Relaxed structures: P63/mmc Ti3Al(10-10) on C2/c Li3TaO4(001)

4 cells of Ti3Al(10-10) on 3 of Li3TaO4(001), with [1-210] along [1-10]; the film is strained by +4.0% and −3.1% in the plane and −1.0% along its normal. The learned potential PET-MAD placed the film on the substrate, for up to three pairs of terminations. DFT then relaxed up to 6 Å on each side of the interface, with the rest of the substrate held and the rest of the film rigid, and the same atoms of each slab alone.

The interface (24 Al, 90 Li, 120 O, 30 Ta and 72 Ti atoms), relaxed in r2SCAN+rVV10:
336
Lattice="5.9714 0 0 -0.0593 17.914 0 0 0 48" pbc="T T F"
O 0.967 1.978 7.034
O 3.631 5.465 6.959
O 0.948 7.949 7.034
O 3.611 11.436 6.959
O 0.928 13.92 7.034
O 3.591 17.407 6.959
Li 5.227 0.831 7.164
Li 5.207 6.803 7.164
Li 5.188 12.774 7.164
Li 2.076 3.593 7.254
Li 5.08 4.143 7.264
Li 2.057 9.565 7.254
Li 5.06 10.114 7.264
Li 2.037 15.536 7.254
Li 5.04 16.085 7.264
O 0.797 5.197 7.397
O 0.778 11.169 7.397
O 0.758 17.14 7.397
Ta 2.146 0.547 7.454
O 3.642 2.212 7.474
Ta 2.126 6.519 7.454
O 3.622 8.183 7.474
Ta 2.106 12.49 7.454
O 3.602 14.155 7.474
O 2.333 0.769 9.337
Li 0.748 2.277 9.286
O 5.16 3.726 9.333
O 2.314 6.741 9.337
Li 0.728 8.248 9.286
O 5.14 9.697 9.333
O 2.294 12.712 9.337
Li 0.708 14.22 9.286
O 5.12 15.669 9.333
Ta 3.948 2.307 9.37
Li 0.451 5.229 9.408
Ta 3.928 8.278 9.37
Li 0.431 11.2 9.408
Ta 3.909 14.249 9.37
Li 0.412 17.172 9.408
O 5.179 0.869 9.454
O 2.318 3.642 9.502
O 5.159 6.841 9.454
O 2.298 9.614 9.502
O 5.139 12.812 9.454
O 2.278 15.585 9.502
Li 3.829 5.285 9.58
Li 3.81 11.256 9.58
Li 3.79 17.227 9.58
Li 2.15 0.758 11.406
O 3.622 2.334 11.366
O 0.794 5.15 11.411
Li 2.13 6.729 11.406
O 3.602 8.306 11.366
O 0.774 11.122 11.411
Li 2.11 12.7 11.406
O 3.582 14.277 11.366
O 0.754 17.093 11.411
Li 5.468 0.767 11.458
O 0.797 2.309 11.528
Ta 2.029 3.725 11.463
Li 5.449 6.738 11.458
O 0.777 8.28 11.528
Ta 2.009 9.696 11.463
Li 5.429 12.709 11.458
O 0.757 14.251 11.528
Ta 1.989 15.668 11.463
Li 5.204 3.742 11.576
O 3.643 5.137 11.567
Li 5.184 9.714 11.576
O 3.623 11.109 11.567
Li 5.164 15.685 11.576
O 3.603 17.08 11.567
Li 3.721 2.259 13.424
O 2.324 3.819 13.428
Li 3.701 8.23 13.424
O 2.305 9.79 13.428
Li 3.681 14.201 13.424
O 2.285 15.762 13.428
O 5.162 0.693 13.471
Li 0.752 1.988 13.519
Ta 3.718 5.432 13.527
O 5.142 6.665 13.471
Li 0.732 7.959 13.519
Ta 3.698 11.404 13.527
O 5.122 12.636 13.471
Li 0.712 13.93 13.519
Ta 3.678 17.375 13.527
O 2.313 0.696 13.574
O 5.136 3.837 13.617
Li 0.727 5.316 13.607
O 2.294 6.667 13.574
O 5.117 9.809 13.617
Li 0.707 11.287 13.607
O 2.274 12.639 13.574
O 5.097 15.78 13.617
Li 0.688 17.259 13.607
O 0.669 2.297 15.531
Li 2.236 3.648 15.498
O 3.798 5.127 15.488
O 0.65 8.268 15.531
Li 2.216 9.62 15.498
O 3.778 11.098 15.488
O 0.63 14.239 15.531
Li 2.196 15.591 15.498
O 3.758 17.07 15.488
Li 2.231 1.005 15.585
O 3.792 2.3 15.634
Ta 5.217 3.532 15.578
Li 2.211 6.976 15.585
O 3.773 8.271 15.634
Ta 5.197 9.503 15.578
Li 2.191 12.948 15.585
O 3.753 14.242 15.634
Ta 5.177 15.474 15.578
Li 5.233 0.734 15.681
O 0.639 5.145 15.677
Li 5.213 6.706 15.681
O 0.619 11.116 15.677
Li 5.194 12.677 15.681
O 0.599 17.088 15.677
O 5.298 3.829 17.544
Li 3.733 5.22 17.539
O 5.278 9.8 17.544
Li 3.713 11.191 17.539
O 5.258 15.771 17.544
Li 3.693 17.163 17.539
O 2.183 0.684 17.586
Li 3.472 2.25 17.635
Ta 0.935 5.227 17.642
O 2.163 6.656 17.586
Li 3.452 8.221 17.635
Ta 0.916 11.199 17.642
O 2.143 12.627 17.586
Li 3.432 14.193 17.635
Ta 0.896 17.17 17.642
O 5.327 0.669 17.732
Li 0.829 2.236 17.723
O 2.175 3.807 17.69
O 5.307 6.641 17.732
Li 0.809 8.208 17.723
O 2.155 9.779 17.69
O 5.287 12.612 17.732
Li 0.789 14.179 17.723
O 2.135 15.75 17.69
O 3.781 2.169 19.646
Li 5.127 3.74 19.613
O 0.63 5.307 19.603
O 3.761 8.14 19.646
Li 5.108 9.711 19.613
O 0.61 11.278 19.603
O 3.742 14.111 19.646
Li 5.088 15.682 19.613
O 0.59 17.249 19.603
Ta 5.021 0.749 19.693
Li 2.484 3.726 19.701
O 3.774 5.292 19.749
Ta 5.001 6.72 19.693
Li 2.465 9.697 19.701
O 3.754 11.263 19.749
Ta 4.981 12.691 19.693
Li 2.445 15.669 19.701
O 3.734 17.235 19.749
Li 2.223 0.756 19.796
O 0.658 2.147 19.792
Li 2.204 6.727 19.796
O 0.638 8.119 19.792
Li 2.184 12.699 19.796
O 0.619 14.09 19.792
O 5.312 6.813 21.649
O 5.255 12.792 21.645
O 5.317 0.809 21.67
O 2.189 3.622 21.721
Li 3.735 5.001 21.74
Li 0.771 5.287 21.71
Ta 0.716 8.428 21.744
O 2.143 9.649 21.671
Li 3.716 10.888 21.72
Li 0.669 11.208 21.673
O 2.105 15.645 21.722
Li 0.674 17.193 21.679
Ta 0.744 2.4 21.791
O 5.319 3.659 21.828
Li 3.704 8.295 21.779
O 5.245 9.631 21.774
O 2.093 12.836 21.783
Li 3.657 14.281 21.801
Ta 0.677 14.429 21.756
O 5.213 15.639 21.839
Li 3.652 16.938 21.806
Li 3.748 2.27 21.905
O 2.169 6.88 21.865
O 2.137 0.731 21.973
Li 5.132 12.565 23.551
O 0.851 2.128 23.735
Li 2.221 3.886 23.723
Li 5.301 4.277 23.669
O 3.689 5.415 23.692
O 0.8 8.189 23.736
O 0.735 11.235 23.719
O 3.606 11.195 23.705
Ta 2.206 12.489 23.709
O 0.724 14.084 23.706
O 0.867 5.423 23.81
Ta 2.31 6.69 23.834
Li 2.255 9.651 23.844
Li 5.154 9.788 23.823
Li 5.195 0.599 23.866
O 3.692 1.973 23.899
Li 5.243 6.813 23.872
Ta 2.224 0.518 23.956
O 3.624 8.18 24.035
O 3.569 13.945 24.032
Li 2.228 15.54 24.118
Li 5.015 15.556 24.054
O 3.536 17.115 24.051
O 0.717 17.238 24.18
O 5.218 3.882 25.506
O 2.395 3.821 25.646
Li 0.786 10.941 25.598
Li 3.671 10.886 25.569
O 1.95 12.573 25.646
Li 0.761 2.555 25.656
Ta 3.858 2.662 25.743
Li 0.785 5.045 25.724
Li 3.871 5.307 25.677
Li 0.732 14.134 25.721
O 2.291 6.743 25.95
O 2.253 1.021 25.958
Li 0.701 8.303 25.973
O 2.271 9.679 26.015
O 5.163 9.722 25.992
O 5.139 6.788 26.121
Li 3.559 16.822 26.093
Li 0.458 17.576 26.131
O 5.226 1.179 26.179
O 5.034 15.014 26.191
O 2.294 15.234 26.213
Ta 3.757 8.298 26.321
Ta 3.551 13.639 26.333
O 3.764 11.773 27.228
Ti 2.284 10.376 27.91
Ti 5.171 10.396 27.929
Ti 2.278 1.323 27.975
Ti 2.252 6.279 27.981
Ti 5.197 6.297 27.992
Ti 5.166 1.402 28.078
Ti 5.212 15.137 28.111
Ti 2.169 15.213 28.136
Al 0.714 3.849 28.774
Al 0.734 12.823 28.814
Ti 3.655 3.822 28.858
Ti 3.728 12.904 28.921
Al 0.743 8.347 28.996
Ti 3.718 8.361 28.999
Al 0.676 17.28 29.039
Ti 3.677 17.277 29.121
Ti 0.778 1.631 30.519
Al 3.716 1.642 30.54
Ti 0.753 6.085 30.502
Al 3.724 6.08 30.509
Ti 0.741 10.604 30.471
Al 3.729 10.6 30.53
Ti 0.713 15.041 30.593
Al 3.702 15.051 30.605
Ti 2.292 3.865 31.323
Ti 5.156 3.855 31.297
Ti 2.278 12.812 31.344
Ti 5.155 12.824 31.344
Ti 2.278 8.342 31.373
Ti 5.178 8.342 31.367
Ti 2.248 17.297 31.394
Ti 5.107 17.32 31.392
Ti 2.314 1.626 33.075
Ti 5.188 1.624 33.075
Ti 2.3 6.104 33.075
Ti 5.173 6.103 33.075
Ti 2.285 10.583 33.075
Ti 5.158 10.581 33.075
Ti 2.27 15.061 33.075
Ti 5.143 15.06 33.075
Ti 0.756 3.864 33.802
Ti 0.742 8.343 33.802
Ti 0.727 12.822 33.802
Ti 0.712 17.3 33.802
Al 3.743 3.863 33.852
Al 3.728 8.342 33.852
Al 3.713 12.82 33.852
Al 3.699 17.299 33.852
Al 0.766 1.625 35.48
Ti 3.752 1.625 35.529
Al 0.751 6.104 35.48
Ti 3.737 6.103 35.529
Al 0.737 10.582 35.48
Ti 3.722 10.582 35.529
Al 0.722 15.061 35.48
Ti 3.708 15.06 35.529
Ti 2.194 3.862 36.256
Ti 5.289 3.867 36.258
Ti 2.179 8.34 36.256
Ti 5.274 8.345 36.258
Ti 2.164 12.819 36.256
Ti 5.259 12.824 36.258
Ti 2.149 17.297 36.256
Ti 5.244 17.302 36.258
Ti 2.214 1.627 38.002
Ti 5.294 1.626 38
Ti 2.199 6.106 38.002
Ti 5.279 6.104 38
Ti 2.184 10.584 38.002
Ti 5.264 10.583 38
Ti 2.17 15.063 38.002
Ti 5.249 15.061 38
Al 0.759 3.865 38.726
Ti 3.745 3.866 38.74
Al 0.744 8.343 38.726
Ti 3.73 8.344 38.74
Al 0.729 12.822 38.726
Ti 3.715 12.823 38.74
Al 0.714 17.3 38.726
Ti 3.701 17.301 38.74
Ti 0.768 1.623 40.384
Al 3.754 1.624 40.435
Ti 0.753 6.101 40.384
Al 3.739 6.102 40.435
Ti 0.738 10.58 40.384
Al 3.724 10.581 40.435
Ti 0.723 15.058 40.384
Al 3.709 15.059 40.435
Ti 2.209 3.862 41.069
Ti 5.281 3.865 41.069
Ti 2.195 8.341 41.069
Ti 5.266 8.344 41.069
Ti 2.18 12.819 41.069
Ti 5.251 12.822 41.069
Ti 2.165 17.298 41.069
Ti 5.236 17.301 41.069

The strained slab of P63/mmc Ti3Al(10-10) alone (24 Al and 72 Ti atoms), relaxed in r2SCAN+rVV10:
96
Lattice="5.9714 0 0 -0.0593 17.914 0 0 0 25.92" pbc="T T F"
Ti 2.33 1.622 6.53
Ti 5.198 1.621 6.53
Ti 2.313 6.101 6.53
Ti 5.185 6.099 6.53
Ti 2.299 10.579 6.53
Ti 5.169 10.578 6.53
Ti 2.283 15.058 6.53
Ti 5.156 15.056 6.53
Al 0.771 3.861 7.155
Al 0.756 8.34 7.156
Al 0.741 12.818 7.155
Al 0.726 17.297 7.155
Ti 3.756 3.861 7.251
Ti 3.741 8.339 7.251
Ti 3.726 12.818 7.251
Ti 3.711 17.296 7.251
Ti 0.778 1.623 8.849
Ti 0.763 6.101 8.849
Ti 0.749 10.58 8.849
Ti 0.734 15.058 8.849
Al 3.764 1.622 8.875
Al 3.749 6.101 8.875
Al 3.735 10.579 8.875
Al 3.72 15.057 8.875
Ti 2.32 3.859 9.629
Ti 5.192 3.863 9.629
Ti 2.306 8.338 9.629
Ti 5.177 8.342 9.63
Ti 2.291 12.816 9.629
Ti 5.162 12.82 9.629
Ti 2.276 17.295 9.629
Ti 5.148 17.299 9.629
Ti 2.328 1.623 11.369
Ti 5.201 1.621 11.369
Ti 2.313 6.101 11.369
Ti 5.187 6.1 11.369
Ti 2.299 10.58 11.369
Ti 5.172 10.578 11.369
Ti 2.284 15.058 11.369
Ti 5.157 15.057 11.369
Ti 0.77 3.861 12.096
Al 3.757 3.86 12.145
Ti 0.756 8.34 12.096
Al 3.742 8.338 12.145
Ti 0.741 12.818 12.096
Al 3.727 12.817 12.145
Ti 0.726 17.297 12.096
Al 3.712 17.296 12.145
Al 0.78 1.622 13.774
Ti 3.766 1.621 13.823
Al 0.765 6.101 13.774
Ti 3.751 6.1 13.823
Al 0.75 10.579 13.774
Ti 3.736 10.578 13.823
Al 0.736 15.058 13.774
Ti 3.721 15.057 13.823
Ti 2.208 3.859 14.55
Ti 5.303 3.864 14.552
Ti 2.193 8.337 14.55
Ti 5.288 8.342 14.552
Ti 2.178 12.816 14.55
Ti 5.273 12.821 14.552
Ti 2.163 17.294 14.55
Ti 5.258 17.299 14.552
Ti 2.228 1.624 16.296
Ti 5.308 1.623 16.294
Ti 2.213 6.103 16.296
Ti 5.293 6.101 16.294
Ti 2.198 10.581 16.296
Ti 5.278 10.58 16.294
Ti 2.183 15.059 16.296
Ti 5.263 15.058 16.294
Al 0.773 3.861 17.02
Ti 3.759 3.863 17.034
Al 0.758 8.34 17.02
Ti 3.744 8.341 17.034
Al 0.743 12.819 17.02
Ti 3.729 12.82 17.034
Al 0.728 17.297 17.02
Ti 3.715 17.298 17.034
Ti 0.782 1.62 18.678
Al 3.768 1.621 18.729
Ti 0.767 6.098 18.678
Al 3.753 6.099 18.729
Ti 0.752 10.577 18.678
Al 3.738 10.578 18.729
Ti 0.737 15.055 18.678
Al 3.723 15.056 18.729
Ti 2.223 3.859 19.363
Ti 5.295 3.862 19.363
Ti 2.209 8.338 19.363
Ti 5.28 8.34 19.363
Ti 2.194 12.816 19.363
Ti 5.265 12.819 19.363
Ti 2.179 17.295 19.363
Ti 5.25 17.297 19.363

The interface (24 Al, 90 Li, 120 O, 30 Ta and 72 Ti atoms), relaxed in r2SCAN+rVV10:
336
Lattice="5.9714 0 0 -0.0593 17.914 0 0 0 48" pbc="T T F"
O 2.512 0.967 7.018
O 5.022 3.635 6.974
O 2.492 6.938 7.018
O 5.002 9.606 6.974
O 2.472 12.91 7.018
O 4.982 15.578 6.974
Li 0.892 2.075 7.179
Li 3.65 5.215 7.226
Li 0.873 8.047 7.179
Li 3.63 11.186 7.226
Li 0.853 14.018 7.179
Li 3.611 17.158 7.226
Li 0.328 5.115 7.255
Li 0.308 11.086 7.255
Li 0.288 17.058 7.255
O 5.27 0.812 7.383
Ta 3.943 2.138 7.448
O 5.251 6.783 7.383
Ta 3.923 8.109 7.448
O 5.231 12.755 7.383
Ta 3.903 14.08 7.448
O 2.321 3.66 7.461
O 2.301 9.632 7.461
O 2.281 15.603 7.461
Li 2.145 0.743 9.3
O 3.717 2.321 9.329
O 0.756 5.145 9.317
Li 2.125 6.714 9.3
O 3.697 8.293 9.329
O 0.736 11.117 9.317
Li 2.105 12.685 9.3
O 3.677 14.264 9.329
O 0.716 17.088 9.317
Li 5.519 0.715 9.399
Ta 2.016 3.764 9.358
Li 5.5 6.687 9.399
Ta 1.996 9.735 9.358
Li 5.48 12.658 9.399
Ta 1.976 15.707 9.358
O 0.841 2.291 9.453
Li 5.196 3.753 9.544
O 3.627 5.139 9.49
O 0.821 8.263 9.453
Li 5.176 9.725 9.544
O 3.607 11.11 9.49
O 0.801 14.234 9.453
Li 5.157 15.696 9.544
O 3.588 17.081 9.49
O 5.167 0.674 11.396
Li 0.757 1.998 11.442
Li 3.7 2.259 11.396
O 2.339 3.819 11.355
O 5.147 6.645 11.396
Li 0.737 7.97 11.442
Li 3.681 8.23 11.396
O 2.319 9.79 11.355
O 5.128 12.617 11.396
Li 0.717 13.941 11.442
Li 3.661 14.201 11.396
O 2.3 15.762 11.355
O 2.316 0.697 11.511
Ta 3.711 5.429 11.452
O 2.296 6.668 11.511
Ta 3.691 11.4 11.452
O 2.276 12.639 11.511
Ta 3.671 17.371 11.452
O 5.144 3.833 11.551
Li 0.726 5.319 11.561
O 5.124 9.804 11.551
Li 0.706 11.29 11.561
O 5.104 15.775 11.551
Li 0.686 17.262 11.561
Li 2.236 3.648 13.425
O 3.798 5.127 13.416
Li 2.216 9.62 13.425
O 3.778 11.098 13.416
Li 2.196 15.591 13.425
O 3.758 17.07 13.416
Li 2.231 1.005 13.513
O 0.669 2.297 13.458
Ta 5.217 3.532 13.505
Li 2.211 6.976 13.513
O 0.65 8.268 13.458
Ta 5.197 9.503 13.505
Li 2.191 12.948 13.513
O 0.63 14.239 13.458
Ta 5.177 15.474 13.505
Li 5.233 0.734 13.609
O 3.792 2.3 13.562
O 0.639 5.145 13.604
Li 5.213 6.706 13.609
O 3.773 8.271 13.562
O 0.619 11.116 13.604
Li 5.194 12.677 13.609
O 3.753 14.242 13.562
O 0.599 17.088 13.604
O 2.183 0.684 15.514
O 5.298 3.829 15.471
Li 3.733 5.22 15.467
O 2.163 6.656 15.514
O 5.278 9.8 15.471
Li 3.713 11.191 15.467
O 2.143 12.627 15.514
O 5.258 15.771 15.471
Li 3.693 17.163 15.467
Li 3.472 2.25 15.562
O 2.175 3.807 15.617
Ta 0.935 5.227 15.57
Li 3.452 8.221 15.562
O 2.155 9.779 15.617
Ta 0.916 11.199 15.57
Li 3.432 14.193 15.562
O 2.135 15.75 15.617
Ta 0.896 17.17 15.57
O 5.327 0.669 15.66
Li 0.829 2.236 15.65
O 5.307 6.641 15.66
Li 0.809 8.208 15.65
O 5.287 12.612 15.66
Li 0.789 14.179 15.65
Li 5.127 3.74 17.541
O 0.63 5.307 17.531
Li 5.108 9.711 17.541
O 0.61 11.278 17.531
Li 5.088 15.682 17.541
O 0.59 17.249 17.531
Ta 5.021 0.749 17.621
O 3.781 2.169 17.574
Li 2.484 3.726 17.629
Ta 5.001 6.72 17.621
O 3.761 8.14 17.574
Li 2.465 9.697 17.629
Ta 4.981 12.691 17.621
O 3.742 14.111 17.574
Li 2.445 15.669 17.629
Li 2.223 0.756 17.724
O 0.658 2.147 17.72
O 3.774 5.292 17.677
Li 2.204 6.727 17.724
O 0.638 8.119 17.72
O 3.754 11.263 17.677
Li 2.184 12.699 17.724
O 0.619 14.09 17.72
O 3.734 17.235 17.677
O 5.318 0.831 19.587
O 2.164 3.676 19.63
Li 0.723 5.242 19.582
O 5.298 6.802 19.587
O 2.144 9.648 19.63
Li 0.703 11.213 19.582
O 5.278 12.774 19.587
O 2.124 15.619 19.63
Li 0.683 17.184 19.582
Ta 0.74 2.444 19.686
O 5.287 3.679 19.733
Li 3.725 4.971 19.678
Ta 0.72 8.416 19.686
O 5.267 9.651 19.733
Li 3.705 10.942 19.678
Ta 0.7 14.387 19.686
O 5.247 15.622 19.733
Li 3.686 16.914 19.678
O 2.158 0.849 19.776
Li 3.72 2.328 19.766
O 2.139 6.82 19.776
Li 3.701 8.299 19.766
O 2.119 12.792 19.776
Li 3.681 14.271 19.766
O 0.796 2.165 21.638
O 0.823 8.111 21.631
Ta 2.201 0.574 21.74
Li 5.181 0.753 21.694
Li 5.207 3.964 21.735
O 3.644 5.254 21.668
Ta 2.224 6.484 21.71
Li 5.226 6.593 21.673
Li 5.231 10.043 21.742
O 3.632 11.261 21.693
Li 5.193 12.627 21.679
O 0.783 14.069 21.66
O 3.567 17.246 21.712
Li 2.215 3.718 21.791
O 0.812 5.25 21.765
O 3.613 8.122 21.757
Li 2.251 9.689 21.771
O 0.802 11.255 21.84
Ta 2.21 12.492 21.779
Li 5.117 15.898 21.755
O 0.732 17.247 21.791
O 3.609 2.223 21.853
O 3.617 14.061 21.942
Li 2.153 15.654 21.881
Li 0.805 8.236 23.555
O 2.257 0.923 23.666
O 2.319 6.769 23.656
O 5.186 6.785 23.707
Ta 3.939 8.262 23.691
O 5.216 9.654 23.745
Li 0.278 17.298 23.675
Li 3.758 17.266 23.737
O 5.071 0.916 23.792
Li 0.707 2.332 23.811
Ta 3.816 2.37 23.819
O 5.135 3.715 23.815
Li 0.589 5.135 23.819
Li 3.781 5.208 23.806
O 2.294 12.693 23.804
Li 0.687 14.161 23.835
O 5.038 15.628 23.754
Ta 3.83 14.192 23.933
O 2.196 15.449 23.909
O 2.305 3.666 24.017
O 2.361 9.488 23.996
Li 0.782 10.936 23.99
Li 3.788 11.157 24.04
O 5.098 12.806 24.157
Li 2.271 6.434 25.491
O 0.655 17.33 25.518
Li 2.065 0.859 25.573
Li 5.116 6.48 25.578
O 3.91 8.062 25.639
Li 5.176 0.615 25.705
O 3.494 17.28 25.658
Li 5.158 9.669 25.801
Li 5.126 16.034 25.771
Ta 2.029 16.13 25.771
O 3.647 2.262 25.932
Li 5.227 3.837 26.002
O 0.757 5.234 25.963
O 3.646 5.205 25.992
Li 2.31 12.341 26.013
O 3.611 14.457 25.958
O 0.793 2.297 26.107
Li 5.399 13.071 26.114
O 0.86 10.568 26.167
O 3.582 10.768 26.185
O 0.665 14.624 26.177
Ta 2.168 3.816 26.287
Ta 2.327 9.156 26.3
O 2.12 7.293 27.204
Ti 3.676 1.788 27.95
Ti 0.741 5.914 27.894
Ti 3.624 5.902 27.879
Ti 0.742 1.808 27.973
Ti 3.617 14.747 27.977
Ti 0.673 10.666 28.089
Ti 3.699 10.734 28.11
Ti 0.731 14.831 28.077
Al 5.161 8.345 28.787
Al 5.175 17.271 28.765
Ti 2.158 8.422 28.897
Ti 2.234 17.244 28.852
Ti 2.207 3.877 28.972
Al 5.177 3.863 28.973
Al 5.181 12.793 29.026
Ti 2.18 12.79 29.107
Ti 5.168 6.123 30.444
Al 2.211 1.596 30.489
Ti 5.18 1.599 30.478
Al 2.177 6.116 30.506
Al 2.184 15.067 30.53
Ti 5.124 15.055 30.513
Al 2.175 10.564 30.586
Ti 5.164 10.553 30.571
Ti 0.742 3.854 31.344
Ti 0.736 8.335 31.324
Ti 3.613 8.33 31.322
Ti 0.733 17.281 31.281
Ti 3.596 17.296 31.307
Ti 3.642 3.861 31.352
Ti 0.751 12.825 31.375
Ti 3.61 12.812 31.378
Ti 0.764 1.618 33.056
Ti 3.637 1.617 33.056
Ti 0.749 6.097 33.056
Ti 3.622 6.095 33.056
Ti 0.734 10.575 33.056
Ti 3.607 10.574 33.056
Ti 0.719 15.054 33.056
Ti 3.592 15.052 33.056
Al 2.192 3.856 33.833
Ti 5.177 3.857 33.783
Al 2.178 8.334 33.833
Ti 5.162 8.335 33.783
Al 2.163 12.813 33.833
Ti 5.147 12.814 33.783
Al 2.148 17.291 33.833
Ti 5.133 17.293 33.783
Ti 2.201 1.617 35.511
Al 5.187 1.618 35.461
Ti 2.187 6.096 35.511
Al 5.172 6.096 35.461
Ti 2.172 10.574 35.511
Al 5.157 10.575 35.461
Ti 2.157 15.053 35.511
Al 5.142 15.053 35.461
Ti 0.643 3.854 36.237
Ti 3.738 3.859 36.239
Ti 0.628 8.333 36.237
Ti 3.723 8.338 36.239
Ti 0.613 12.811 36.237
Ti 3.708 12.816 36.239
Ti 0.598 17.29 36.237
Ti 3.694 17.295 36.239
Ti 0.663 1.62 37.983
Ti 3.743 1.618 37.981
Ti 0.648 6.098 37.983
Ti 3.728 6.097 37.981
Ti 0.634 10.577 37.983
Ti 3.713 10.575 37.981
Ti 0.619 15.055 37.983
Ti 3.698 15.054 37.981
Ti 2.194 3.858 38.721
Al 5.18 3.857 38.707
Ti 2.18 8.337 38.721
Al 5.165 8.336 38.707
Ti 2.165 12.815 38.721
Al 5.15 12.814 38.707
Ti 2.15 17.294 38.721
Al 5.135 17.293 38.707
Al 2.203 1.616 40.416
Ti 5.189 1.615 40.365
Al 2.188 6.095 40.416
Ti 5.174 6.094 40.365
Al 2.173 10.573 40.416
Ti 5.159 10.572 40.365
Al 2.159 15.052 40.416
Ti 5.144 15.051 40.365
Ti 3.73 3.858 41.05
Ti 3.715 8.336 41.05
Ti 3.7 12.815 41.05
Ti 3.685 17.293 41.05
Ti 0.659 3.855 41.051
Ti 0.644 8.333 41.051
Ti 0.629 12.812 41.051
Ti 0.614 17.29 41.051
